Relaxed structures: Fm-3m Al(111) on Fd-3m LiZn(111)

7 cells of Al(111) on 3 of LiZn(111), with [2-31] along [1-21]; the film is strained by +0.0% and +0.0% in the plane and +0.1% along its normal. The learned potential PET-MAD placed the film on the substrate, for up to three pairs of terminations. DFT then relaxed up to 6 Å on each side of the interface, with the rest of the substrate held and the rest of the film rigid, and the same atoms of each slab alone.

The strained slab of Fm-3m Al(111) alone (Al42), relaxed in r2SCAN+rVV10:
42
Lattice="0 7.442 0 -6.445 -3.721 0 0 0 25.6" pbc="T T F"
Al -4.616 -0.859 7
Al -1.854 -0.327 7
Al -3.696 1.799 7
Al -0.933 2.331 7
Al -5.537 3.925 7
Al -2.775 4.457 7
Al -0.013 4.989 7
Al -4.326 -2.465 9.331
Al -6.168 -0.339 9.331
Al -3.405 0.193 9.331
Al -0.643 0.724 9.331
Al -5.247 2.319 9.331
Al -2.485 2.85 9.331
Al -1.564 5.508 9.331
Al -5.86 -1.938 11.651
Al -3.098 -1.407 11.651
Al -4.94 0.72 11.651
Al -2.178 1.251 11.651
Al -4.019 3.377 11.651
Al -1.257 3.909 11.651
Al -0.336 6.567 11.651
Al -4.633 -0.875 13.95
Al -1.871 -0.344 13.95
Al -3.712 1.783 13.95
Al -0.95 2.314 13.95
Al -5.553 3.909 13.95
Al -2.791 4.441 13.95
Al -0.029 4.972 13.95
Al -4.324 -2.473 16.246
Al -6.165 -0.346 16.246
Al -3.403 0.185 16.246
Al -0.641 0.717 16.246
Al -5.244 2.312 16.246
Al -2.482 2.843 16.246
Al -1.561 5.501 16.246
Al -5.853 -1.938 18.564
Al -3.091 -1.407 18.564
Al -4.933 0.72 18.564
Al -2.171 1.251 18.564
Al -4.012 3.377 18.564
Al -1.25 3.909 18.564
Al -0.329 6.567 18.564
